Relaxed structures from a DFT study of Ru on Pt's site in Pt (Fm-3m)

They can include metastable forms and reference structures, such as a clean host or a free molecule. Learned potentials proposed many of the starting structures, and made any amorphous part.

A periodic cell (Pt107Ru), relaxed in PBEsol:
108
Lattice="0 0 11.7532 11.7532 0 0 0 11.7532 0" pbc="T T T"
Pt 5.895 0.003 1.935
Pt 9.772 0.003 1.936
Pt 7.834 1.942 1.935
Pt 7.833 9.817 1.936
Pt 1.957 0.003 1.955
Pt 3.92 1.958 1.952
Pt 11.747 1.959 1.952
Pt 1.957 3.92 1.951
Pt 5.878 3.916 1.952
Pt 9.789 3.918 1.952
Pt 3.916 5.88 1.951
Pt 7.833 5.88 1.955
Pt 11.75 5.88 1.951
Pt 1.957 7.841 1.951
Pt 5.878 7.843 1.952
Pt 9.789 7.843 1.952
Pt 3.92 9.801 1.952
Pt 11.747 9.801 1.951
Pt 3.924 0.003 3.906
Pt 7.833 0.003 3.918
Pt 11.743 0.004 3.906
Pt 1.956 1.959 3.913
Pt 5.878 1.958 3.91
Pt 9.789 1.959 3.91
Pt 3.916 3.92 3.913
Pt 7.833 3.913 3.906
Pt 11.749 3.921 3.913
Pt 1.956 5.88 3.912
Pt 5.877 5.88 3.913
Pt 9.788 5.88 3.913
Pt 3.916 7.84 3.913
Pt 7.833 7.847 3.906
Pt 11.749 7.841 3.912
Pt 1.956 9.802 3.913
Pt 5.877 9.801 3.91
Pt 9.789 9.801 3.91
Pt 1.956 0.004 5.873
Pt 5.874 0.003 5.873
Pt 9.792 0.004 5.873
Pt 3.916 1.958 5.873
Pt 7.834 1.962 5.874
Pt 11.749 1.959 5.873
Pt 1.956 3.92 5.873
Pt 5.878 3.919 5.873
Pt 9.788 3.92 5.873
Pt 3.917 5.88 5.873
Pt 7.833 5.88 5.873
Pt 11.749 5.881 5.873
Pt 1.956 7.841 5.873
Pt 5.877 7.84 5.873
Pt 9.788 7.84 5.873
Pt 3.916 9.801 5.873
Pt 7.833 9.798 5.873
Pt 11.75 9.801 5.873
Pt 3.924 0.003 7.84
Pt 7.833 0.003 7.828
Pt 11.743 0.004 7.84
Pt 1.957 1.959 7.833
Pt 5.878 1.958 7.836
Pt 9.789 1.959 7.836
Pt 3.917 3.919 7.833
Pt 7.833 3.913 7.84
Pt 11.75 3.92 7.833
Pt 1.957 5.88 7.834
Pt 5.878 5.88 7.832
Pt 9.788 5.88 7.833
Pt 3.917 7.84 7.833
Pt 7.833 7.847 7.84
Pt 11.75 7.84 7.833
Pt 1.956 9.801 7.833
Pt 5.878 9.801 7.836
Pt 9.789 9.801 7.836
Pt 1.957 0.003 9.79
Pt 5.895 0.003 9.811
Pt 9.772 0.004 9.81
Pt 7.833 1.943 9.811
Pt 3.92 1.959 9.794
Pt 11.747 1.959 9.794
Pt 1.957 3.919 9.794
Pt 5.878 3.917 9.794
Pt 9.789 3.917 9.794
Pt 3.917 5.88 9.794
Pt 7.834 5.88 9.791
Pt 11.75 5.88 9.794
Pt 1.957 7.84 9.794
Pt 5.878 7.842 9.794
Pt 9.789 7.843 9.794
Pt 3.92 9.801 9.794
Pt 7.833 9.817 9.811
Pt 11.747 9.801 9.794
Pt 0.001 0.003 11.75
Pt 3.912 0.003 11.749
Pt 9.773 1.943 11.75
Pt 1.957 1.962 11.75
Pt 3.924 3.912 11.75
Pt 7.833 3.925 11.75
Pt 11.744 3.913 11.749
Pt 1.957 5.88 11.749
Pt 5.875 5.88 11.75
Pt 9.792 5.88 11.749
Pt 3.924 7.847 11.749
Pt 7.833 7.835 11.75
Pt 11.743 7.847 11.749
Pt 1.957 9.798 11.749
Pt 5.894 9.817 11.75
Pt 9.773 9.817 11.75
Ru 7.834 0.004 11.751
Pt 5.895 1.942 11.75

A periodic cell (Pt107Ru, net moment 29.5 μB), relaxed in r2SCAN:
108
Lattice="0 0 11.821 11.821 0 0 0 11.821 0" pbc="T T T"
Pt 0.011 0 0
Pt 3.929 0 0
Ru 7.881 0 0
Pt 1.97 1.974 0
Pt 5.93 1.95 0
Pt 9.831 1.95 0
Pt 3.942 3.939 0
Pt 11.819 3.939 0
Pt 7.881 3.952 0
Pt 1.97 5.91 0
Pt 5.906 5.91 0
Pt 9.855 5.91 0
Pt 3.942 7.882 0
Pt 7.881 7.869 0
Pt 11.819 7.882 0
Pt 1.97 9.847 0
Pt 5.93 9.871 0
Pt 9.831 9.871 0
Pt 1.97 0 1.974
Pt 5.93 0 1.95
Pt 9.831 0 1.95
Pt 3.947 1.966 1.966
Pt 7.881 1.95 1.95
Pt 11.815 1.966 1.966
Pt 1.97 3.939 1.97
Pt 5.915 3.934 1.966
Pt 9.846 3.934 1.966
Pt -0.001 5.91 1.97
Pt 3.941 5.91 1.97
Pt 7.881 5.91 1.974
Pt 1.97 7.882 1.97
Pt 5.915 7.887 1.966
Pt 9.846 7.887 1.966
Pt 3.947 9.855 1.966
Pt 7.881 9.871 1.95
Pt 11.815 9.855 1.966
Pt 3.942 0 3.939
Pt 11.819 0 3.939
Pt 1.97 1.97 3.939
Pt 5.915 1.966 3.934
Pt 9.846 1.966 3.934
Pt 3.943 3.938 3.938
Pt 7.881 3.939 3.939
Pt 11.818 3.938 3.938
Pt 1.97 5.91 3.939
Pt 5.911 5.91 3.939
Pt 9.85 5.91 3.939
Pt 3.943 7.883 3.938
Pt 7.881 7.882 3.939
Pt 11.818 7.883 3.938
Pt 1.97 9.851 3.939
Pt 5.915 9.855 3.934
Pt 9.846 9.855 3.934
Pt 7.881 0 3.952
Pt 1.97 0 5.91
Pt 5.906 0 5.91
Pt 9.855 0 5.91
Pt -0.001 1.97 5.91
Pt 3.941 1.97 5.91
Pt 7.881 1.974 5.91
Pt 1.97 3.939 5.91
Pt 5.911 3.939 5.91
Pt 9.85 3.939 5.91
Pt 3.942 5.91 5.91
Pt 7.881 5.91 5.91
Pt 11.82 5.91 5.91
Pt 1.97 7.882 5.91
Pt 5.911 7.882 5.91
Pt 9.85 7.882 5.91
Pt 7.881 9.847 5.91
Pt -0.001 9.851 5.91
Pt 3.941 9.851 5.91
Pt 3.942 0 7.882
Pt 7.881 0 7.869
Pt 11.819 0 7.882
Pt 1.97 1.97 7.882
Pt 5.915 1.966 7.887
Pt 9.846 1.966 7.887
Pt 3.943 3.938 7.883
Pt 7.881 3.939 7.882
Pt 11.818 3.938 7.883
Pt 1.97 5.91 7.882
Pt 5.911 5.91 7.882
Pt 9.85 5.91 7.882
Pt 3.943 7.883 7.883
Pt 7.881 7.882 7.882
Pt 11.818 7.883 7.883
Pt 1.97 9.851 7.882
Pt 5.915 9.855 7.887
Pt 9.846 9.855 7.887
Pt 1.97 0 9.847
Pt 7.881 5.91 9.847
Pt 5.93 0 9.871
Pt 9.831 0 9.871
Pt 3.947 1.966 9.855
Pt 7.881 1.95 9.871
Pt 11.815 1.966 9.855
Pt 1.97 3.939 9.851
Pt 5.915 3.934 9.855
Pt 9.846 3.934 9.855
Pt -0.001 5.91 9.851
Pt 3.941 5.91 9.851
Pt 1.97 7.882 9.851
Pt 5.915 7.887 9.855
Pt 9.846 7.887 9.855
Pt 3.947 9.855 9.855
Pt 7.881 9.871 9.871
Pt 11.815 9.855 9.855
